Relaxed structures: amorphous Al42Mg34Ti16Hf8 oxide

A learned potential made each cell by melting and quenching, and DFT then relaxed it at 0 K.

A cell of the glass, with its volume free (Al18Hf3Mg14O61Ti7), relaxed in r2SCAN+rVV10:
103
Lattice="10.456 0 0 0 10.456 0 0 0 10.456" pbc="T T T"
O 5.33 3.232 0.012
O 2.615 3.061 0.236
Ti 3.795 4.582 0.16
O 7.279 1.278 0.326
O 9.988 1.972 0.33
O 2.524 6.015 0.352
O 6.364 9.352 0.569
Al 2.492 9.333 0.717
O 8.11 4.061 0.928
Al 5.816 1.992 1.109
O 0.32 4.202 1.101
O 4.066 8.522 1.084
O 1.846 0.401 1.228
Al 0.119 8.118 1.432
Al 2.868 1.786 1.459
O 6.913 7.063 1.453
O 4.441 0.991 1.559
O 9.812 6.586 1.553
Mg 0.004 0.57 1.682
O 4.542 5.126 1.659
Ti 9.429 3.15 1.756
O 9.462 9.387 1.758
Mg 7.749 10.337 1.882
Mg 6.413 4.56 1.982
Al 5.694 8.32 2.05
Mg 3.339 6.678 2.204
O 1.673 8.248 2.366
O 8.783 1.423 2.699
O 6.229 2.615 2.669
Mg 0.474 5.309 2.812
O 2.547 2.691 2.936
Mg 8.307 6.727 2.892
O 6.384 9.663 3.189
O 4.899 7.329 3.323
O 0.665 1.191 3.441
Mg 4.791 0.548 3.518
O 9.882 3.578 3.539
O 2.256 5.487 3.717
O 7.22 5.057 3.816
Al 3.178 3.913 4.041
Al 1.796 8.882 3.992
O 2.853 10.293 4.091
O 9.776 6.246 4.177
O 4.745 4.597 4.341
Ti 9.556 1.74 4.361
Mg 5.978 3.121 4.495
O 7.447 7.547 4.481
Ti 2.087 1.523 4.617
O 4.077 2.026 4.716
Hf 5.807 6.256 4.794
Mg 8.861 4.633 4.886
O 0.273 8.791 4.905
O 2.726 7.864 5.041
Hf 6.96 9.294 5.212
O 8.526 0.185 5.252
Al 2.254 6.254 5.384
O 2.11 3.355 5.45
O 5.343 10.414 5.45
O 8.753 2.859 5.697
Al 9.813 7.091 5.705
O 0.492 1.087 5.765
Mg 3.854 9.2 5.835
O 6.207 2.201 6.243
O 5.372 7.928 6.17
Ti 10.138 9.925 6.219
Al 4.584 1.41 6.369
O 3.457 5.494 6.421
O 0.826 6.268 6.381
O 8.994 8.378 6.701
O 3.153 0.307 6.809
O 9.038 5.521 6.768
O 6.251 5.61 6.805
Al 7.741 2.299 6.993
Al 2.852 3.889 7.002
O 4.005 2.705 7.486
Al 0.153 5.206 7.763
Al 7.636 5.311 7.841
Hf 4.632 6.711 7.778
O 0.682 9.629 7.761
O 8.276 1.105 8.192
O 7.356 3.577 8.216
O 1.645 4.274 8.21
Al 2.163 0.118 8.258
O 2.904 7.49 8.288
Mg 5.427 3.422 8.529
Mg 9.895 8.314 8.606
O 5.716 10.39 8.696
O 1.357 1.591 8.801
O 9.827 3.983 8.981
O 4.482 5.096 8.966
O 0.18 6.506 9.001
O 5.555 7.737 9.262
Ti 7.338 0 9.368
O 7.843 6.173 9.35
Al 1.809 6.98 9.53
O 8.274 8.848 9.5
O 3.197 9.908 9.575
Mg 8.389 2.715 9.691
Ti 0.92 3.016 9.696
Al 4.851 9.276 9.918
Al 7.114 7.584 10.174
Mg 9.433 5.449 10.422
O 1.099 8.417 10.4

A cell of the glass, with its volume free (Al16Hf4Mg14O58Ti6), relaxed in r2SCAN+rVV10:
98
Lattice="10.3908 0 0 0 10.3908 0 0 0 10.3908" pbc="T T T"
Mg 2.739 7.618 0.286
O 8.26 8.641 0.254
Hf 9.969 2.119 0.484
O 8.298 0.882 0.596
O 7.949 3.459 0.582
O 6.434 6.15 0.703
O 4.443 1.651 0.869
O 1.76 2.682 0.873
Ti 6.144 8.057 1.138
Mg 8.257 5.315 1.284
O 0.403 0.1 1.357
O 1.229 5.15 1.363
O 1.14 7.756 1.493
O 4.38 7.662 1.607
O 4.121 4.159 1.66
Mg 8.392 9.923 2.082
O 10.031 2.958 2.302
Al 1.319 3.618 2.412
Mg 5.036 5.73 2.399
O 6.449 9.309 2.354
Al 0.896 9.19 2.464
Ti 4.439 2.384 2.575
Mg 8.021 2.699 2.566
O 9.354 6.409 2.608
Al 0.774 6.368 2.661
Mg 4.396 9.157 3.062
O 6.065 2.722 3.184
O 7.767 4.5 3.262
O 6.483 6.881 3.318
O 2.39 9.517 3.308
O 2.691 2.802 3.442
O 4.506 0.739 3.48
O 8.078 0.945 3.515
O 9.799 9.261 3.483
O 1.287 4.891 3.826
Ti 8.038 6.14 3.926
Mg 2.512 0.918 4.051
O 1.196 7.422 4.097
Mg 6.294 1.053 4.395
O 0.57 1.157 4.422
O 4.567 5.038 4.383
Al 9.355 0.394 4.551
Mg 6.302 3.992 4.717
O 4.166 8.089 4.841
Al 2.44 8.599 4.943
Al 10.214 8.243 5.006
Hf 2.831 4.273 5.118
Mg 5.508 6.707 5.148
O 9.221 6.827 5.334
O 7.078 5.515 5.585
O 3.177 10.274 5.62
Al 0.377 2.122 5.842
O 9.161 9.507 5.834
O 6.479 2.499 5.914
O 3.573 2.617 6.042
Mg 0.36 5.524 5.978
O 6.631 0.016 6.094
O 9.079 1.689 6.07
O 1.014 3.651 6.23
O 1.134 8.695 6.162
Mg 5.021 9.22 6.268
O 2.53 5.755 6.531
O 6.563 7.827 6.532
Al 7.927 6.353 6.932
Al 7.732 9.143 6.856
Ti 3.207 1.099 6.958
O 1.315 1.173 7.028
Ti 7.493 1.648 7.062
O 9.392 5.285 7.304
Mg 0.138 9.908 7.412
O 4.315 10.138 7.799
O 8.669 7.812 7.892
O 8.173 10.324 8.153
Al 2.751 5.917 8.268
Mg 1.264 2.742 8.371
O 7.915 2.975 8.369
O 7.196 5.592 8.473
Al 8.756 4.566 8.736
O 3.262 1.823 8.854
O 2.285 4.352 9.055
O 4.235 6.393 9.095
O 0.295 9.019 9.175
O 6.267 1.22 9.284
O 1.508 6.676 9.294
O 0.53 1.177 9.367
O 10.238 3.717 9.479
Al 5.772 5.618 9.48
Ti 9.444 7.754 9.517
O 5.402 3.875 9.629
Hf 4.41 0.25 9.689
Al 6.809 2.813 9.775
Al 7.46 10.244 9.783
Al 0.775 5.213 10.043
O 9.407 5.921 10.078
O 5.89 9.224 10.065
Al 1.143 10.162 10.192
Hf 3.477 3.305 10.343
O 2.801 9.597 10.322

A cell of the glass, with its volume free (Al18Hf3Mg14O61Ti7), relaxed in r2SCAN+rVV10:
103
Lattice="10.6735 0 0 0 10.6735 0 0 0 10.6735" pbc="T T T"
O 5.463 1.697 0.107
O 4.343 9.786 0.186
O 7.779 2.79 0.299
O 2.123 4.828 0.409
Al 3.056 8.397 0.433
O 5.988 7.387 0.62
Mg 1.159 3.026 0.677
O 8.978 8.211 0.723
O 0.507 0.975 0.81
O 2.872 2.036 0.826
Al 5.875 3.273 0.829
Ti 7.705 6.881 0.882
O 7.19 10.595 0.947
O 8.505 5.138 0.975
O 3.622 6.998 1.31
O 1.731 8.957 1.388
Al 5.526 10.313 1.476
O 4.453 3.864 1.8
Mg 8.65 9.742 1.926
O 10.343 3.362 1.964
Ti 2.851 5.331 2.003
Al 1.196 10.48 1.961
Ti 8.616 3.845 2.299
Al 5.228 7.188 2.278
Ti 3.393 2.22 2.497
O 6.685 3.456 2.567
O 4.748 0.692 2.659
O 1.387 5.995 2.745
Mg 10.317 1.611 2.809
O 6.99 6.627 2.759
O 5.124 8.957 2.761
O 10.362 10.296 2.859
O 2.252 3.592 2.978
O 2.332 0.615 3.051
Mg 1.091 7.853 3.06
Al 5.284 4.38 3.36
O 4.445 5.926 3.371
Al 3.678 10.095 3.547
O 8.588 2.02 3.64
Mg 0.454 4.434 3.561
O 8.93 4.956 3.676
O 7.922 9.376 3.655
O 2.45 8.827 4.006
O 4.675 2.865 4.205
Al 7.585 6.079 4.45
O 10.343 7.742 4.378
O 0.353 2.47 4.454
Hf 6.814 2.446 4.584
Mg 9.656 9.529 4.572
O 6.38 4.712 4.833
Hf 6.369 9.344 4.809
O 6.476 0.671 5.192
O 4.344 9.837 5.221
O 6.402 7.334 5.295
Ti 9.635 1.958 5.528
O 0.744 5.123 5.454
Al 10.322 6.58 5.665
Al 2.961 8.778 5.679
Mg 4.975 5.995 5.799
Al 4.16 2.938 5.925
Mg 1.517 3.226 5.852
O 3.341 4.486 5.93
O 9.57 0.226 6.015
O 8.16 2.913 6.029
O 8.6 6.332 6.015
O 3.452 7.188 6.24
O 2.87 1.849 6.386
Ti 2.159 5.89 6.628
O 5.665 2.668 6.71
O 7.15 9.408 6.668
O 0.798 7.177 6.873
O 2.11 9.641 6.941
O 10.659 2.766 6.976
Mg 6.983 4.104 7.105
Mg 6.032 0.715 7.204
Hf 7.302 7.49 7.401
Al 2.739 0.493 7.49
O 6.072 5.771 7.52
Mg 8.675 10.327 7.819
O 4.362 0.095 8.232
O 2.209 5.264 8.275
Mg 1.376 8.335 8.348
O 8.87 8.397 8.322
O 8.327 3.909 8.541
Ti 9.843 2.893 8.563
O 5.766 8.124 8.614
O 7.232 0.679 8.713
O 2.015 0.921 9.047
O 9.776 1.145 9.035
Al 4.535 9.2 9.07
O 3.06 8.247 9.364
Mg 5.658 6.306 9.477
O 0.239 9.409 9.571
O 0.249 3.767 9.705
Al 1.178 5.319 9.682
O 7.786 6.373 9.683
O 0.326 6.803 9.689
Al 0.51 0.412 9.794
Al 9.783 8.04 9.787
Mg 3.759 1.095 10.061
Al 7.782 4.526 10.093
Al 7.142 1.207 10.346
O 6.014 4.572 10.337

A cell of the glass, with its volume free (Al18Hf3Mg14O61Ti7), relaxed in r2SCAN+rVV10:
103
Lattice="10.4172 0 0 0 10.4172 0 0 0 10.4172" pbc="T T T"
O 0.55 7.97 0.031
Mg 1.312 9.806 0.121
O 7.011 0.205 0.166
Mg 3.334 1.995 0.245
O 8.164 8.01 0.158
O 4.484 6.015 0.398
Al 4.562 4.308 0.886
Al 1.271 4.684 0.931
O 7.169 5.235 0.947
O 10.007 5.669 0.887
O 2.885 3.773 0.961
Mg 8.814 4.078 0.979
Ti 9.695 7.418 1.221
O 2.098 0.833 1.289
Ti 7.408 9.395 1.34
O 4.7 1.048 1.404
O 3.151 8.948 1.401
O 5.985 8.237 1.597
O 9.294 9.426 1.781
Mg 4.211 7.405 1.955
Mg 0.7 1.774 2.242
O 5.389 3.868 2.373
Ti 3.427 10.374 2.363
O 9.823 3.187 2.534
Al 5.479 2.115 2.63
Al 6.686 5.271 2.613
O 1.413 5.145 2.67
O 7.12 1.682 2.929
O 7.875 6.993 2.912
O 0.151 7.577 2.981
O 5.429 6.312 3.31
O 0.527 0.133 3.423
O 7.398 9.55 3.413
O 3.121 6.995 3.586
Al 6.345 7.997 3.572
Ti 9.49 9.553 3.632
O 4.47 1.503 3.892
O 1.76 2.282 3.942
Mg 8.516 2.792 3.866
Ti 1.337 6.495 3.876
Mg 0.638 3.863 4.025
O 7.648 4.653 3.982
O 4.867 8.879 3.987
O 2.774 9.868 4.291
Al 7.168 0.666 4.417
Al 4.197 5.712 4.521
Al 1.653 0.707 4.743
O 8.927 0.752 4.747
Hf 8.618 6.594 4.71
Mg 3.407 2.969 4.781
O 4.989 4.174 5.022
O 10.385 5.571 4.956
Al 3.454 8.253 4.993
O 2.582 4.932 5.121
O 9.435 8.413 5.112
Mg 4.48 0.178 5.316
O 7.123 2.4 5.37
O 6.85 7.435 5.361
O 9.885 3.128 5.554
Ti 6.683 4.041 5.638
O 1.832 7.527 5.641
O 6.333 0.062 5.825
O 4.251 6.753 5.984
O 3.028 1.456 6.142
O 0.715 0.249 6.231
Al 9.746 1.474 6.231
O 8.264 5.331 6.344
Mg 0.392 8.619 6.449
Al 9.956 4.594 6.636
O 4.115 9.139 6.642
Al 2.572 6.004 6.681
Hf 6.027 7.856 7.177
Al 6.965 0.505 7.394
O 6.346 4.048 7.478
O 0.954 5.369 7.451
O 8.605 1.209 7.551
Ti 2.101 1.183 7.686
O 0.641 2.333 7.702
O 3.541 4.987 8.039
Al 7.675 5.027 8.031
O 10.044 7.834 8.02
O 7.205 9.248 7.962
Mg 4.753 3.243 8.241
O 2.383 7.352 8.19
Al 3.416 8.789 8.196
O 9.172 4.147 8.289
O 5.873 1.439 8.374
O 6.901 6.523 8.444
O 2.979 2.365 8.75
Mg 1.74 3.981 8.725
O 2.426 10.084 8.795
Al 0.788 6.872 8.926
O 4.677 7.774 8.905
Mg 8.934 9.103 9.041
Hf 9.613 2.143 9.242
Al 3.532 6.279 9.295
O 10.137 0.284 9.698
O 1.833 5.712 9.947
Al 6.436 1.8 10.017
O 5.176 3.085 10.196
O 7.979 2.637 10.271
O 0.467 3.292 10.386
Mg 6.475 6.859 10.406

A cell of the glass, with its volume free (Al16Hf4Mg14O58Ti6), relaxed in r2SCAN+rVV10:
98
Lattice="10.2676 0 0 0 10.2676 0 0 0 10.2676" pbc="T T T"
O 8.659 8.872 0.011
O 2.963 7.263 0.091
O 0.089 6.728 0.175
O 1.306 9.378 0.324
Al 4.625 3.817 0.359
O 6.84 0.481 0.619
Al 2.004 3.068 0.77
O 5.846 8.211 0.829
O 4.312 0.216 1.04
O 0.893 4.384 1.118
Mg 7.705 7.673 1.235
O 9.301 1.786 1.363
O 3.636 2.763 1.427
O 4.524 5.323 1.436
Ti 0.559 0.34 1.473
O 7.091 3.507 1.539
O 8.262 5.836 1.544
Al 7.558 1.78 1.608
Al 10.091 5.629 1.817
Hf 2.198 8.064 1.787
Ti 5.793 9.666 1.902
O 1.485 1.937 2.181
O 9.917 9.685 2.638
O 1.063 6.667 2.659
O 2.137 9.889 2.676
Hf 3.427 1.339 2.856
Mg 10.204 2.881 2.915
O 3.885 7.719 2.889
Al 7.614 4.591 2.959
Al 4.588 6.013 3.023
O 7.235 8.441 3.046
O 7.14 0.92 3.07
O 9.434 4.617 3.209
O 6.351 5.836 3.398
O 4.783 10.123 3.565
O 4.702 2.528 3.834
Mg 8.387 9.814 3.866
Mg 1.726 5.683 4.265
Al 6.782 7.28 4.306
O 7.334 3.48 4.379
Mg 1.028 9.999 4.381
O 10.08 1.69 4.516
O 3.718 5.566 4.477
Al 4.022 8.81 4.557
Hf 6.277 1.676 4.847
O 1.817 3.78 4.766
O 2.435 1.197 4.918
O 5.309 7.722 5.14
O 2.315 8.603 5.079
Mg 3.912 3.735 5.228
O 9.68 9.428 5.364
Ti 1.046 2.393 5.603
O 7.068 10.04 5.583
O 7.774 6.943 5.666
O 0.782 6.51 5.803
Al 8.116 3.686 5.974
Mg 9.4 7.759 6.19
O 4.505 9.719 6.186
O 7.768 2.019 6.349
O 5.085 2.309 6.349
O 9.839 3.844 6.286
Mg 4.429 6.447 6.468
Al 1.786 7.797 6.547
Mg 3.632 1.077 6.588
Hf 8.847 0.41 6.827
Ti 6.012 8.992 6.865
O 7.098 4.652 7.02
Al 0.159 5.312 6.981
O 0.506 1.026 7.144
O 4.134 4.643 7.082
O 2.401 2.57 7.333
Al 7.402 6.335 7.457
O 3.141 7.479 7.524
O 9.22 6.391 7.638
O 5.881 7.262 7.619
O 8.088 8.938 7.735
Mg 5.675 3.531 7.848
O 0.64 8.342 7.901
Al 2.799 4.135 8.023
O 1.371 5.1 8.148
Al 1.696 1.324 8.395
O 3.135 0.309 8.603
O 5.856 9.981 8.596
O 8.578 0.967 8.785
Mg 2.434 8.644 8.997
Ti 9.5 7.662 9.151
O 5.07 2.414 9.45
O 8.659 3.998 9.377
O 7.696 6.623 9.415
Al 7.534 9.941 9.36
Al 4.689 0.715 9.575
O 5.756 4.853 9.576
Mg 9.49 2.354 9.726
O 3.005 4.126 9.773
O 1.132 1.967 9.885
Mg 1.723 5.679 9.99
Ti 7.517 4.925 10.24
Mg 4.887 6.683 10.189

A cell of the glass, with its volume free (Al18Hf3Mg14O61Ti7), relaxed in r2SCAN+rVV10:
103
Lattice="10.388 0 0 0 10.388 0 0 0 10.388" pbc="T T T"
Mg 6.488 8.092 0.038
O 0.328 2.217 0.051
Al 3.124 5.544 0.23
O 5.983 3.168 0.318
O 2.907 9.83 0.296
O 10.335 9.948 0.289
Ti 10.241 3.937 0.622
Al 7.174 1.718 0.735
O 6.675 6.145 0.658
O 8.629 7.793 0.83
Al 8.395 6.059 0.879
O 2.697 2.253 1.055
O 1.733 4.785 1.138
O 4.149 6.537 1.211
O 8.635 2.652 1.378
O 7.893 0.116 1.474
Al 2.642 0.607 1.62
Mg 3.685 8.429 1.646
Hf 9.76 0.865 1.723
O 1.722 7.825 1.846
O 9.57 5.255 1.948
Al 5.585 3.322 2.029
O 5.84 8.503 2.017
O 6.104 1.72 2.293
Al 2.279 3.484 2.397
Hf 5.8 6.462 2.417
O 0.484 3.02 2.547
O 4.065 4.052 2.498
Mg 0.95 6.125 2.539
Mg 8.015 8.804 2.533
O 1.208 0.458 2.656
O 3.768 10.254 2.731
Mg 8.86 3.614 3.031
O 6.578 4.45 3.047
Mg 5.801 10.383 3.003
O 7.708 6.958 3.194
O 9.664 9.496 3.35
Mg 1.077 8.804 3.403
O 2.628 2.247 3.763
O 2.038 4.891 3.814
O 4.422 6.456 3.942
Al 0.79 1.907 4.02
O 9.368 1.612 4.062
Al 3.758 4.841 4.071
O 0.039 6.817 4.221
O 7.277 9.683 4.464
Ti 3.199 0.595 4.554
O 9.01 4.546 4.718
Ti 8.614 6.487 4.673
O 5.014 0.268 4.853
Al 6.59 4.284 4.858
O 2.604 9.081 4.855
Mg 0.595 5.061 5.186
Hf 9.166 9.994 5.249
O 4.812 4.173 5.341
Mg 3.884 7.653 5.258
O 1.373 0.762 5.395
O 7.16 2.743 5.368
O 0.526 3.087 5.478
O 6.996 5.808 5.531
Al 8.938 2.69 5.721
Al 6.098 9.641 5.79
O 8.446 7.944 5.992
O 3.561 1.64 6.175
Mg 5.586 1.91 6.257
O 5.321 8.216 6.435
Ti 1.922 2.37 6.545
O 0.201 8.939 6.469
Al 1.928 8.996 6.545
O 9.107 1.077 6.596
O 2.598 7.267 6.733
O 2.636 4.175 6.96
O 0.097 5.954 6.969
Mg 6.683 6.879 7.048
O 6.419 0.324 7.097
Al 4.407 4.404 7.113
Al 9.678 7.581 7.331
O 8.949 3.516 7.403
O 4.866 6.013 7.733
O 5.367 3.142 7.803
Mg 1.779 5.705 7.927
O 2.998 9.451 7.903
O 1.119 1.959 8.087
O 8.287 6.477 8.102
Ti 3.94 7.588 8.152
Ti 9.347 4.985 8.271
Mg 9.548 1.819 8.42
Al 6.935 0.282 8.735
O 3.386 1.64 9.038
O 10.351 7.979 8.955
O 7.646 9.113 9.12
O 0.721 4.42 9.205
Al 3.927 10.265 9.259
Al 4.894 2.659 9.419
O 2.658 6.78 9.375
O 4.878 8.59 9.356
O 7.98 1.452 9.479
Ti 2.055 2.748 9.634
O 5.497 0.766 9.688
O 3.537 4.077 9.667
Al 9.174 8.858 9.95
O 8.823 4.785 10.074
Mg 1.401 8.496 10.32
